Relaxed point defects in CdZn3Te4 (I-42m)

Each is one defect in a periodic cell, named by the atoms that it adds and removes. Nearby atoms may have rearranged, and its site needn't be the most stable one. Unless it was free, the lattice is the bulk crystal's, which may come from another functional.

One Te vacancy (Cd6Te23Zn18, charge +2), relaxed in r2SCAN:
47
Lattice="3.1156 -9.3468 -6.2041 3.1156 9.3468 -6.2041 9.3468 -3.1156 6.2041" pbc="T T T"
Zn 6.256 -3.134 -9.364
Zn 9.702 -0.401 -8.931
Zn 5.842 3.468 -8.937
Te 4.71 -4.706 -7.861
Te 7.68 -1.509 -7.8
Te 4.732 1.443 -7.819
Zn 6.588 -5.874 -6.576
Cd 9.34 -3.152 -6.166
Cd 3.138 -3.056 -6.204
Zn 6.258 0.032 -6.175
Zn 12.428 -0.019 -6.169
Cd 9.34 3.1 -6.161
Zn 6.215 6.205 -6.168
Te 13.926 -4.753 -4.558
Te 10.953 -1.482 -4.583
Te 4.751 -1.448 -4.599
Te 7.73 1.478 -4.576
Te 4.757 4.717 -4.592
Te 7.685 -4.789 -4.533
Zn 3.097 0.034 -3.152
Zn 9.415 -6.267 -3.131
Zn 6.212 -3.06 -3.126
Zn 12.407 -3.109 -3.121
Zn 9.344 0 -3.082
Zn 6.277 3.122 -3.11
Te 4.641 1.595 -1.65
Te 10.805 -10.768 -1.642
Te 7.883 -7.829 -1.601
Te 4.635 -4.58 -1.593
Te 10.82 -4.608 -1.623
Te 1.694 -1.652 -1.644
Te 7.86 -1.643 -1.624
Te 10.843 1.636 -1.62
Te 7.871 4.608 -1.604
Cd 12.126 5.898 -0.365
Zn 9.327 -3.134 -0.025
Cd 6.29 0.012 0
Cd 12.44 -0.006 0.005
Zn 9.354 3.103 -0.015
Te 10.817 -7.829 1.562
Te 7.868 -4.596 1.612
Te 4.638 -1.653 1.569
Te 10.812 -1.651 1.583
Te 7.899 1.624 1.6
Zn 9.377 -0.023 3.049
Zn 9.333 -6.226 3.083
Zn 6.239 -3.137 3.089

One Te vacancy (Cd6Te23Zn18, charge -3, atomic moments summing to 0.5 μB), relaxed in r2SCAN:
47
Lattice="3.1156 -9.3468 -6.2041 3.1156 9.3468 -6.2041 9.3468 -3.1156 6.2041" pbc="T T T"
Zn 6.145 2.724 -9.544
Zn 6.106 -3.088 -9.208
Te 7.717 -1.395 -7.959
Te 4.819 -4.918 -7.731
Te 4.628 1.423 -7.721
Cd 9.176 -3.074 -6.269
Cd 3.124 -3.278 -6.216
Zn 6.213 -0.131 -6.247
Zn 6.194 -6.944 -5.923
Cd 3.745 -8.054 -5.398
Te 7.632 -4.856 -4.67
Te 14.082 -4.632 -4.667
Te 4.713 -1.569 -4.588
Te 10.963 -1.535 -4.628
Te 7.719 1.441 -4.646
Te 4.728 4.772 -4.577
Zn 6.579 -8.518 -4.066
Zn 6.263 3.118 -3.162
Zn 9.308 -6.217 -3.101
Zn 6.182 -3.252 -3.12
Zn 12.491 -3.203 -3.14
Zn 9.363 -0.024 -3.135
Zn 3.076 -0.109 -3.047
Te 7.829 -7.884 -1.672
Te 4.48 -4.755 -1.734
Te 7.882 -1.723 -1.667
Te 4.688 1.554 -1.714
Te 10.858 -4.664 -1.607
Te 10.805 1.645 -1.603
Te 7.837 4.614 -1.594
Te 10.908 -10.914 -1.489
Te 1.515 -1.47 -1.427
Zn 9.355 -9.339 -0.051
Cd 6.22 -6.22 -0.068
Zn 3.084 -3.137 -0.124
Zn 9.37 -3.166 0.003
Cd 6.26 -0.081 -0.03
Cd 12.412 0.006 0.069
Zn 9.397 3.196 0.071
Te 7.823 -4.598 1.618
Te 4.569 -1.676 1.564
Te 7.863 1.627 1.608
Te 10.737 -7.846 1.685
Te 10.784 -1.664 1.659
Zn 6.226 -3.043 3.142
Zn 9.396 -6.121 3.194
Zn 9.284 -0.009 3.197

One interstitial Te atom (Cd6Te25Zn18, charge -2), loosely relaxed in r2SCAN:
49
Lattice="3.1156 -9.3468 -6.2041 3.1156 9.3468 -6.2041 9.3468 -3.1156 6.2041" pbc="T T T"
Zn 6.25 -3.11 -9.346
Te 4.731 -4.786 -7.936
Te 7.719 -1.449 -7.859
Te 4.738 1.53 -7.877
Zn 6.208 -6.353 -6.426
Cd 9.372 -3.1 -6.251
Zn 6.218 0.035 -6.26
Zn 6.266 6.173 -6.197
Te 7.589 -4.775 -4.877
Te 4.708 -1.634 -4.887
Te 4.769 -7.706 -4.654
Te 10.99 -1.446 -4.664
Te 13.995 -4.701 -4.611
Te 7.708 1.5 -4.638
Te 4.772 4.716 -4.581
Te 2.149 1.133 -4.253
Te 10.9 -7.001 -4.136
Zn 6.079 -3.264 -3.488
Zn 3.111 -6.226 -3.172
Zn 6.242 -9.318 -3.125
Zn 12.451 -3.08 -3.146
Zn 9.187 -0.168 -3.098
Zn 6.259 3.086 -3.089
Zn 12.421 3.076 -3.11
Zn 9.056 -5.737 -2.987
Zn 3.622 -0.379 -2.873
Te 7.55 -1.862 -2.031
Te 4.594 -4.621 -1.697
Te 7.9 4.621 -1.663
Te 10.889 -10.81 -1.639
Te 7.849 -7.776 -1.645
Te 1.684 -1.722 -1.595
Te 10.796 1.614 -1.638
Te 10.717 -4.294 -1.525
Te 4.83 1.509 -1.495
Cd 12.285 -6.239 -0.287
Zn 9.36 -9.317 -0.074
Cd 6.23 -6.175 0.002
Cd 0.042 -0.011 -0.049
Cd 12.382 -0.07 0.071
Zn 9.274 3.129 0.061
Zn 9.417 -2.862 0.215
Te 8.848 -0.434 0.612
Cd 6.268 0.439 0.617
Te 10.834 -7.836 1.54
Te 7.907 -4.559 1.607
Te 4.607 -1.618 1.623
Zn 9.67 -0.326 3.013
Zn 6.281 -3.084 3.086

One interstitial Te atom (Cd6Te25Zn18, charge -1, atomic moments summing to 0.6 μB), relaxed in r2SCAN:
49
Lattice="3.1156 -9.3468 -6.2041 3.1156 9.3468 -6.2041 9.3468 -3.1156 6.2041" pbc="T T T"
Zn 6.254 -3.143 -9.291
Te 4.764 -4.778 -7.817
Te 7.751 -1.479 -7.84
Te 4.74 1.503 -7.848
Zn 6.269 -6.297 -6.257
Zn 6.263 0.033 -6.267
Cd 9.365 -3.162 -6.221
Zn 6.235 6.161 -6.155
Cd 3.157 9.269 -6.141
Te 10.374 -6.849 -4.982
Te 4.79 -1.588 -4.773
Te 7.613 -4.735 -4.652
Te 4.773 -7.714 -4.599
Te 10.999 -1.493 -4.63
Te 7.729 1.515 -4.641
Te 4.729 4.708 -4.58
Te 13.956 -4.787 -4.549
Zn 6.092 -3.221 -3.28
Zn 9.306 -0.037 -3.156
Zn 6.261 -9.325 -3.117
Zn 3.12 -6.239 -3.118
Zn 12.453 -3.13 -3.108
Zn 6.267 3.119 -3.114
Zn 9.248 -5.958 -2.883
Zn 3.436 -0.347 -2.947
Te 7.741 -1.771 -1.939
Te 7.914 4.733 -1.79
Te 4.647 1.593 -1.664
Te 10.826 1.645 -1.669
Te 7.898 -7.852 -1.607
Te 4.589 -4.629 -1.617
Te 1.662 -1.728 -1.569
Te 10.885 -10.903 -1.542
Te 10.776 -4.39 -1.502
Cd 12.369 -6.227 -0.134
Cd 6.213 -0.106 -0.128
Zn 9.362 3.26 -0.104
Zn 9.388 -9.36 -0.01
Cd 6.293 -6.189 0.006
Cd 12.395 -0.041 0.037
Zn 9.293 -2.717 0.118
Te 8.79 -0.096 0.987
Te 10.852 -7.853 1.586
Te 7.94 -4.521 1.563
Te 4.587 -1.603 1.573
Te 11.324 -1.989 1.79
Zn 6.307 -3.027 2.985
Zn 9.335 -6.231 3.067
Zn 9.741 -0.428 3.302

Cd in place of one Te atom (Cd7Te23Zn18, charge -2), relaxed in r2SCAN:
48
Lattice="3.1156 -9.3468 -6.2041 3.1156 9.3468 -6.2041 9.3468 -3.1156 6.2041" pbc="T T T"
Zn 5.992 2.466 -9.685
Zn 6.199 -2.994 -9.43
Zn 9.501 -0.046 -9.106
Te 4.734 -4.687 -7.995
Te 7.738 -1.537 -7.772
Te 4.617 1.378 -7.685
Zn 5.748 -6.81 -6.651
Zn 6.233 -0.058 -6.172
Cd 9.24 -3.234 -6.089
Zn 12.57 0.021 -6.057
Cd 3.391 -8.141 -5.888
Te 7.516 -4.97 -4.651
Te 14.095 -4.51 -4.74
Te 4.74 -1.578 -4.603
Te 10.985 -1.546 -4.567
Te 7.767 1.469 -4.628
Te 4.777 4.799 -4.632
Cd 5.399 -7.462 -4.142
Zn 6.29 3.146 -3.192
Zn 9.253 -6.269 -3.117
Zn 6.202 -3.254 -3.09
Zn 12.47 -3.237 -3.094
Zn 3.088 -0.108 -3.12
Zn 9.374 -0.014 -3.097
Te 4.686 1.584 -1.81
Te 10.792 -10.755 -1.669
Te 4.507 -4.721 -1.698
Te 7.84 -1.666 -1.655
Te 10.788 -4.671 -1.623
Te 10.83 1.669 -1.604
Te 7.853 4.633 -1.614
Te 7.988 -7.886 -1.422
Te 1.553 -1.437 -1.441
Cd 6.225 -6.17 -0.055
Zn 3.143 -3.087 -0.122
Cd 12.441 -6.336 -0.022
Zn 9.331 -3.123 -0.028
Cd 6.209 0.002 -0.036
Zn 9.434 3.248 0.023
Cd 12.422 0.034 0.058
Te 7.836 1.718 1.516
Te 7.877 -4.601 1.625
Te 4.62 -1.649 1.603
Te 10.781 -1.645 1.612
Te 10.859 -7.82 1.782
Zn 9.258 0.073 3.013
Zn 6.24 -3.115 3.081
Zn 9.423 -6.111 3.218

Cd in place of one Te atom (Cd7Te23Zn18, charge -4), relaxed in r2SCAN:
48
Lattice="3.1156 -9.3468 -6.2041 3.1156 9.3468 -6.2041 9.3468 -3.1156 6.2041" pbc="T T T"
Zn 6.08 2.576 -9.867
Zn 8.793 -0.173 -9.822
Zn 6.126 -3.034 -9.347
Te 4.713 -4.725 -7.919
Te 7.698 -1.586 -7.739
Te 4.702 1.469 -7.722
Zn 5.507 -6.956 -6.51
Cd 3.149 -3.17 -6.185
Zn 6.246 -0.032 -6.195
Cd 9.402 -3.11 -6.075
Cd 3.111 3.138 -6.143
Cd 3.799 -8.689 -5.375
Te 13.984 -4.616 -4.697
Te 7.728 -4.761 -4.592
Te 4.78 -1.517 -4.561
Te 11.094 -1.43 -4.56
Te 7.795 1.502 -4.64
Te 4.76 4.829 -4.604
Cd 5.561 -6.925 -3.88
Zn 6.274 3.146 -3.175
Zn 12.508 -3.165 -3.064
Zn 3.117 -0.068 -3.059
Zn 9.417 0.026 -3.107
Zn 9.264 -6.236 -3.034
Zn 6.28 -3.183 -3.036
Te 4.65 1.664 -1.725
Te 7.869 -7.971 -1.619
Te 4.556 -4.594 -1.617
Te 10.837 -4.616 -1.583
Te 7.899 -1.585 -1.601
Te 10.85 1.689 -1.585
Te 7.878 4.63 -1.619
Te 10.958 -10.921 -1.494
Te 1.553 -1.47 -1.478
Cd 6.315 -6.189 -0.112
Zn 3.186 -3.012 -0.069
Zn 9.492 -9.261 -0.043
Zn 9.374 -3.093 0.018
Cd 6.148 0.014 -0.011
Zn 9.34 3.162 0.068
Te 7.879 -4.576 1.616
Te 7.793 1.648 1.6
Te 10.815 -7.769 1.692
Te 4.659 -1.664 1.655
Te 10.811 -1.612 1.661
Zn 9.211 0.008 3.139
Zn 9.438 -6.098 3.173
Zn 6.323 -3.033 3.159

Cd in place of one Te atom (Cd7Te23Zn18, charge -3, atomic moments summing to 0.5 μB), relaxed in r2SCAN:
48
Lattice="3.1156 -9.3468 -6.2041 3.1156 9.3468 -6.2041 9.3468 -3.1156 6.2041" pbc="T T T"
Zn 5.82 2.294 -9.917
Zn 6.206 -3.006 -9.4
Te 4.752 -4.681 -7.952
Te 7.754 -1.537 -7.769
Te 4.634 1.393 -7.677
Zn 5.666 -6.83 -6.551
Cd 3.15 -3.202 -6.176
Zn 6.257 -0.054 -6.185
Cd 9.308 -3.177 -6.055
Cd 3.103 3.163 -6.137
Cd 3.599 -8.484 -5.837
Te 14.047 -4.576 -4.717
Te 7.608 -4.879 -4.613
Te 4.782 -1.538 -4.563
Te 11.058 -1.497 -4.551
Te 7.785 1.489 -4.626
Te 4.797 4.812 -4.617
Cd 5.291 -7.1 -3.978
Zn 6.299 3.154 -3.162
Zn 6.198 -9.265 -3.07
Zn 9.256 -6.241 -3.06
Zn 12.477 -3.232 -3.064
Zn 3.123 -0.065 -3.08
Zn 9.415 0.014 -3.103
Zn 6.264 -3.211 -3.038
Te 4.56 -4.654 -1.656
Te 4.681 1.636 -1.738
Te 10.866 -10.805 -1.595
Te 10.815 -4.662 -1.575
Te 7.901 -1.62 -1.62
Te 10.845 1.687 -1.587
Te 7.875 4.656 -1.61
Te 7.968 -7.918 -1.457
Te 1.572 -1.457 -1.456
Cd 6.275 -6.156 -0.059
Zn 3.2 -3.055 -0.091
Zn 9.373 -3.103 0.016
Cd 6.206 0.006 -0.015
Zn 9.384 3.212 0.046
Zn 9.517 -9.28 0.119
Te 7.877 -4.559 1.644
Te 4.608 -1.599 1.639
Te 7.818 1.698 1.57
Te 10.811 -1.611 1.654
Te 10.877 -7.782 1.792
Zn 6.253 -3.032 3.112
Zn 9.253 0.072 3.086
Zn 9.417 -6.099 3.2

Zn in place of one Te atom (Cd6Te23Zn19, charge -4), relaxed in r2SCAN:
48
Lattice="3.1156 -9.3468 -6.2041 3.1156 9.3468 -6.2041 9.3468 -3.1156 6.2041" pbc="T T T"
Zn 8.931 -0.019 -9.718
Zn 6.132 -3.056 -9.379
Te 4.7 -4.738 -7.941
Te 7.704 -1.582 -7.797
Te 4.702 1.454 -7.802
Zn 5.664 -6.774 -6.376
Zn 6.216 -0.054 -6.253
Cd 3.111 3.098 -6.195
Cd 9.322 -3.161 -6.08
Cd 3.819 -8.648 -5.408
Te 7.638 -4.853 -4.651
Te 13.997 -4.629 -4.727
Te 7.758 1.475 -4.67
Te 4.753 -1.542 -4.602
Te 11.04 -1.461 -4.598
Te 4.746 4.788 -4.631
Zn 5.424 -7.08 -4.016
Zn 3.144 -6.607 -3.543
Zn 6.261 3.116 -3.179
Zn 9.227 -6.273 -3.08
Zn 6.235 -3.236 -3.092
Zn 12.483 -3.185 -3.124
Zn 3.102 -0.088 -3.084
Zn 9.382 0.007 -3.134
Te 4.622 1.639 -1.736
Te 7.852 -7.993 -1.631
Te 4.524 -4.612 -1.626
Te 10.806 -4.64 -1.633
Te 7.859 -1.629 -1.648
Te 10.826 1.661 -1.605
Te 7.856 4.61 -1.626
Te 10.947 -10.942 -1.497
Te 1.537 -1.48 -1.49
Cd 6.283 -6.215 -0.135
Zn 3.161 -3.033 -0.076
Zn 9.461 -9.288 -0.046
Cd 12.451 -6.309 -0.012
Zn 9.337 -3.127 -0.019
Cd 6.13 -0.02 -0.035
Zn 9.336 3.153 0.058
Te 7.858 -4.605 1.603
Te 4.619 -1.667 1.649
Te 10.793 -1.642 1.62
Te 7.785 1.618 1.579
Te 10.81 -7.815 1.686
Zn 6.296 -3.049 3.145
Zn 9.207 -0.024 3.126
Zn 9.426 -6.131 3.162

Zn in place of one Te atom (Cd6Te23Zn19, charge +1, atomic moments summing to 0.5 μB), loosely relaxed in r2SCAN:
48
Lattice="3.1156 -9.3468 -6.2041 3.1156 9.3468 -6.2041 9.3468 -3.1156 6.2041" pbc="T T T"
Zn 6.189 -3.107 -9.359
Zn 9.397 0.014 -9.082
Zn 6.097 3.214 -9.083
Te 4.669 -4.74 -7.875
Te 7.681 -1.537 -7.789
Te 4.74 1.4 -7.826
Zn 6.477 -5.964 -6.534
Cd 3.216 -9.119 -6.158
Cd 9.319 -3.179 -6.158
Zn 12.494 -0.061 -6.181
Zn 6.243 -0.032 -6.169
Zn 6.183 6.264 -6.173
Cd 9.367 3.104 -6.15
Te 13.99 -4.714 -4.677
Te 4.714 -1.483 -4.582
Te 10.963 -1.517 -4.592
Te 7.718 1.459 -4.583
Te 4.733 4.73 -4.589
Te 7.631 -4.834 -4.532
Zn 4.609 -7.975 -4.229
Zn 12.455 -3.189 -3.177
Zn 9.385 -6.292 -3.111
Zn 6.173 -3.1 -3.099
Zn 3.049 -0.022 -3.117
Zn 9.338 -0.036 -3.094
Zn 6.241 3.102 -3.127
Zn 12.46 3.111 -3.077
Zn 9.302 6.233 -3.117
Te 10.805 -10.833 -1.653
Te 4.61 -4.598 -1.557
Te 10.824 -4.62 -1.639
Te 7.83 -1.656 -1.619
Te 1.596 -1.605 -1.58
Te 4.604 1.574 -1.646
Te 10.828 1.605 -1.634
Te 7.834 4.594 -1.624
Te 7.931 -7.843 -1.528
Zn 9.366 3.127 -0.055
Cd 12.445 -6.217 0.012
Zn 9.327 -3.149 -0.035
Cd 6.236 -0.023 0.033
Cd 12.461 -0.007 -0.011
Te 10.865 -7.899 1.633
Te 7.866 -4.587 1.635
Te 10.817 -1.654 1.57
Te 4.526 -1.567 1.646
Te 7.885 1.644 1.568
Zn 9.301 -0.052 3.027

Zn in place of one Te atom (Cd6Te23Zn19, charge -3, atomic moments summing to 0.5 μB), relaxed in r2SCAN:
48
Lattice="3.1156 -9.3468 -6.2041 3.1156 9.3468 -6.2041 9.3468 -3.1156 6.2041" pbc="T T T"
Zn 6.226 2.668 -9.626
Zn 6.183 -3.032 -9.381
Te 4.743 -4.739 -7.943
Te 7.746 -1.527 -7.8
Te 4.667 1.44 -7.755
Zn 5.765 -6.79 -6.406
Zn 6.226 -0.05 -6.228
Cd 9.243 -3.196 -6.077
Cd 3.431 -8.396 -5.787
Te 7.563 -4.935 -4.657
Te 14.049 -4.583 -4.723
Te 4.754 -1.559 -4.611
Te 11.007 -1.508 -4.588
Te 7.758 1.468 -4.638
Te 4.762 4.791 -4.627
Zn 5.221 -7.478 -4.185
Zn 6.265 3.124 -3.172
Zn 6.247 -9.275 -3.135
Zn 9.257 -6.253 -3.116
Zn 6.226 -3.251 -3.106
Zn 12.485 -3.197 -3.11
Zn 3.103 -0.102 -3.104
Zn 9.388 0 -3.109
Te 4.644 1.602 -1.755
Te 4.504 -4.644 -1.66
Te 7.863 -1.663 -1.658
Te 10.818 -10.818 -1.625
Te 10.818 -4.658 -1.631
Te 10.832 1.669 -1.598
Te 7.838 4.632 -1.618
Te 7.937 -7.894 -1.507
Te 1.536 -1.454 -1.472
Cd 6.227 -6.178 -0.082
Zn 3.138 -3.043 -0.09
Cd 12.46 -6.338 -0.02
Zn 9.348 -3.137 -0.026
Cd 6.187 -0.022 -0.043
Cd 12.438 0.007 0.038
Zn 9.372 3.211 0.032
Zn 9.442 -9.299 0.067
Te 7.821 1.668 1.543
Te 7.878 -4.613 1.615
Te 4.626 -1.656 1.621
Te 10.789 -1.647 1.617
Te 10.853 -7.837 1.733
Zn 6.247 -3.107 3.088
Zn 9.254 0.038 3.067
Zn 9.435 -6.14 3.188

One interstitial Zn atom (Cd16Te64Zn49, charge +2), relaxed in r2SCAN:
129
Lattice="0 -12.4624 -12.4083 -12.4624 0 -12.4083 12.4624 0 -12.4083" pbc="T T T"
Te -1.479 -10.995 -32.654
Cd 3.099 -9.365 -31.013
Te -4.74 -10.973 -29.412
Te 1.474 -10.989 -29.401
Te -1.497 -7.73 -29.41
Zn -3.116 -12.456 -27.923
Zn -0.009 -9.351 -27.925
Zn 6.221 -9.35 -27.883
Zn 3.113 -6.239 -27.885
Te -7.841 -10.852 -26.453
Te -4.567 -7.9 -26.45
Te -1.616 -4.629 -26.452
Te -1.634 -10.831 -26.43
Te 4.582 -10.836 -26.425
Te 1.63 -7.882 -26.428
Cd 6.232 -12.438 -24.823
Zn -3.101 -9.367 -24.816
Zn 9.34 -9.353 -24.825
Zn 3.117 -9.347 -24.804
Cd 0.031 -6.235 -24.822
Cd 6.228 -6.235 -24.818
Te -4.595 -10.852 -23.216
Te -10.833 -10.833 -23.209
Te 1.627 -10.835 -23.206
Te 7.858 -10.825 -23.207
Te -7.884 -7.88 -23.196
Te -1.616 -7.875 -23.215
Te 4.596 -7.867 -23.204
Te -4.597 -4.595 -23.188
Te 1.64 -4.604 -23.207
Te -1.645 -1.646 -23.214
Zn -6.242 -6.242 -21.858
Zn 3.118 -12.436 -21.715
Zn 9.344 -12.448 -21.745
Zn -6.24 -9.483 -21.702
Zn 12.433 -9.353 -21.745
Zn 0.026 -9.345 -21.715
Zn 6.223 -9.342 -21.721
Zn -2.981 -6.232 -21.7
Zn 3.121 -6.24 -21.72
Zn 9.332 -6.23 -21.724
Zn 0.018 -3.117 -21.745
Zn 6.232 -3.131 -21.724
Te -1.467 -11.003 -20.258
Te -7.74 -11.018 -20.205
Te 4.75 -10.979 -20.229
Te -11.018 -7.741 -20.205
Te -4.741 -7.729 -20.2
Te 1.483 -7.713 -20.229
Te 7.705 -7.712 -20.234
Te 4.752 -4.758 -20.234
Te -7.73 -4.741 -20.199
Te -1.454 -4.727 -20.204
Te -4.728 -1.454 -20.201
Te 1.471 -1.478 -20.244
Cd 9.343 -9.35 -18.653
Cd 3.113 -3.123 -18.651
Zn 6.227 -12.432 -18.61
Cd 3.116 -9.348 -18.629
Zn 0.026 -6.237 -18.613
Zn 6.23 -6.234 -18.623
Zn 12.421 -6.234 -18.609
Cd -3.102 -3.103 -18.598
Zn 0 -0.001 -18.618
Zn 6.228 -0.044 -18.609
Cd -2.992 -9.489 -18.496
Zn -6.233 -6.236 -18.491
Te -4.788 -10.991 -16.988
Te 1.486 -10.976 -17.009
Te -7.737 -7.737 -16.977
Te -1.485 -7.69 -16.993
Te 4.747 -7.716 -17.011
Te -10.989 -4.785 -16.99
Te 7.711 -4.752 -17.01
Te -4.735 -4.733 -16.978
Te 1.487 -4.742 -17.005
Te -7.689 -1.482 -16.991
Te -1.476 -1.475 -16.991
Te 4.733 -1.499 -17.001
Zn -3.104 -12.458 -15.526
Zn -0.009 -9.364 -15.525
Zn 6.225 -9.344 -15.546
Zn -3.123 -6.235 -15.482
Zn 3.117 -6.239 -15.547
Zn 9.338 -6.23 -15.544
Zn -6.233 -3.121 -15.48
Zn 0.006 -3.118 -15.515
Zn 6.233 -3.127 -15.543
Zn 3.113 -0.011 -15.516
Te -1.64 -10.83 -14.025
Te -4.603 -7.87 -14.016
Te 1.611 -7.842 -14.045
Te -7.868 -4.602 -14.016
Te -1.637 -4.59 -14.024
Te 4.561 -4.569 -14.042
Te -10.828 -1.641 -14.026
Te -4.588 -1.636 -14.023
Te 1.631 -1.635 -14.022
Te 7.837 -1.621 -14.043
Zn 2.987 -9.477 -12.569
Cd 6.226 -6.237 -12.583
Zn 9.45 -3.02 -12.561
Cd -0.037 -6.237 -12.415
Zn -9.35 -3.122 -12.417
Zn -3.121 -3.122 -12.4
Zn 3.096 -3.102 -12.408
Cd -6.235 -0.037 -12.414
Cd -0.002 -0.004 -12.416
Te -1.65 -7.866 -10.801
Te -4.602 -4.602 -10.8
Te 1.608 -4.593 -10.808
Te -7.865 -1.648 -10.801
Te -1.635 -1.633 -10.799
Te 4.586 -1.616 -10.807
Zn 2.974 -6.237 -9.294
Zn -0.033 -3.124 -9.307
Zn 6.228 -2.979 -9.288
Zn -9.35 -0.028 -9.337
Zn -3.125 -0.033 -9.308
Te -1.493 -4.758 -7.823
Te -4.758 -1.494 -7.822
Te 1.46 -1.468 -7.849
Cd -3.121 -3.123 -6.221
Zn -0.003 -0.004 -6.192
Cd 2.978 -2.99 -6.089
Te -1.494 -1.495 -4.6
Zn 0.005 -3.104 -3.118
Zn 3.099 -0.009 -3.117
Cd -0.006 -0.009 -0.038

Te in place of one Cd atom (Cd15Te65Zn48, charge +2), relaxed in r2SCAN:
128
Lattice="0 -12.4624 -12.4083 -12.4624 0 -12.4083 12.4624 0 -12.4083" pbc="T T T"
Te -1.48 -10.984 -32.618
Cd 3.109 -9.355 -31.002
Te -4.745 -10.981 -29.403
Te 1.481 -10.982 -29.393
Te -1.485 -7.719 -29.403
Zn -3.111 -12.451 -27.913
Zn -0.013 -9.352 -27.915
Zn 6.22 -9.357 -27.917
Zn 3.106 -6.243 -27.914
Te -7.838 -10.83 -26.427
Te -1.634 -10.829 -26.424
Te 4.585 -10.825 -26.432
Te -4.592 -7.87 -26.424
Te 1.638 -7.879 -26.433
Te -1.632 -4.622 -26.427
Zn -3.109 -9.354 -24.82
Zn 3.111 -9.353 -24.805
Cd 0.001 -6.276 -24.826
Cd 6.233 -6.233 -24.793
Zn 9.294 -9.294 -24.731
Zn 3.171 -3.171 -24.728
Te -4.588 -10.829 -23.195
Te 1.63 -10.832 -23.203
Te 7.837 -10.839 -23.199
Te -7.86 -7.86 -23.191
Te -1.63 -7.875 -23.198
Te 4.597 -7.866 -23.2
Te -4.605 -4.605 -23.194
Te 1.626 -4.627 -23.198
Te -10.716 -10.719 -23.125
Te -1.741 -1.746 -23.123
Zn 3.111 -12.451 -21.72
Zn 9.294 -12.398 -21.658
Zn -6.219 -9.352 -21.72
Zn 0.015 -9.351 -21.718
Zn 6.215 -9.334 -21.698
Zn 12.396 -9.294 -21.658
Zn -3.101 -6.239 -21.728
Zn 3.131 -6.246 -21.696
Zn 9.331 -6.217 -21.694
Zn 0.068 -3.168 -21.659
Zn 6.248 -3.129 -21.696
Zn 3.173 -0.064 -21.654
Te -7.706 -10.973 -20.215
Te -1.473 -10.988 -20.234
Te 4.75 -10.986 -20.224
Te -10.978 -7.712 -20.214
Te -4.752 -7.704 -20.235
Te 1.481 -7.713 -20.221
Te 7.708 -7.711 -20.221
Te -7.708 -4.758 -20.237
Te -1.484 -4.754 -20.218
Te 4.754 -4.753 -20.222
Te -4.754 -1.489 -20.218
Te 1.48 -1.477 -20.211
Cd -3.108 -9.351 -18.657
Zn 6.233 -12.447 -18.608
Cd 3.138 -9.33 -18.633
Cd 9.33 -9.334 -18.607
Zn -6.231 -6.231 -18.611
Zn 0.019 -6.229 -18.607
Zn 6.232 -6.23 -18.606
Zn 12.443 -6.234 -18.606
Cd -3.107 -3.111 -18.598
Cd 3.132 -3.13 -18.609
Cd 9.331 -3.133 -18.631
Zn -0.001 0 -18.577
Zn 6.231 -0.018 -18.606
Te -4.745 -10.966 -17.006
Te 1.489 -10.975 -17.015
Te -7.713 -7.712 -16.991
Te -1.492 -7.717 -17.005
Te 4.75 -7.714 -16.993
Te -4.747 -4.751 -16.992
Te -10.966 -4.747 -17.006
Te 1.485 -4.743 -16.996
Te 7.716 -4.748 -16.993
Te -7.716 -1.496 -17.003
Te -1.483 -1.482 -16.985
Te 4.745 -1.484 -16.996
Zn 3.177 -12.385 -15.573
Zn 0.08 -9.284 -15.576
Zn 12.387 -3.179 -15.577
Zn 9.286 -0.075 -15.573
Zn 6.251 -9.333 -15.525
Zn -3.102 -6.22 -15.506
Zn 3.132 -6.212 -15.527
Zn 9.333 -6.249 -15.525
Zn -6.214 -3.108 -15.506
Zn 0.013 -3.111 -15.506
Zn 6.214 -3.13 -15.526
Zn 3.111 -0.014 -15.507
Te -1.712 -10.746 -14.101
Te -10.749 -1.712 -14.096
Te -4.591 -7.871 -14.026
Te 1.636 -7.839 -14.019
Te -7.87 -4.591 -14.024
Te -1.637 -4.584 -14.022
Te 4.595 -4.593 -14.016
Te -4.583 -1.639 -14.02
Te 1.635 -1.635 -14.016
Te 7.842 -1.634 -14.019
Zn 3.185 -9.28 -12.48
Zn 9.28 -3.184 -12.476
Cd 0.001 -6.191 -12.415
Cd 6.23 -6.234 -12.435
Zn -3.11 -3.112 -12.394
Zn 3.109 -3.114 -12.412
Cd -6.186 0 -12.413
Cd 0 -0.002 -12.416
Cd 6.188 -0.004 -12.418
Te -1.628 -7.836 -10.787
Te -4.597 -4.598 -10.79
Te 1.631 -4.59 -10.788
Te -7.836 -1.625 -10.787
Te -1.63 -1.63 -10.792
Te 4.587 -1.633 -10.791
Zn 3.103 -6.225 -9.316
Zn -0.013 -3.113 -9.309
Zn 6.22 -3.107 -9.319
Zn -3.111 -0.013 -9.309
Te -1.479 -4.75 -7.812
Te -4.748 -1.479 -7.811
Te 1.476 -1.476 -7.826
Cd 3.113 -3.111 -6.248
Zn 0.002 0 -6.225
Te -1.485 -1.486 -4.606
Te 0.003 0 -0.018
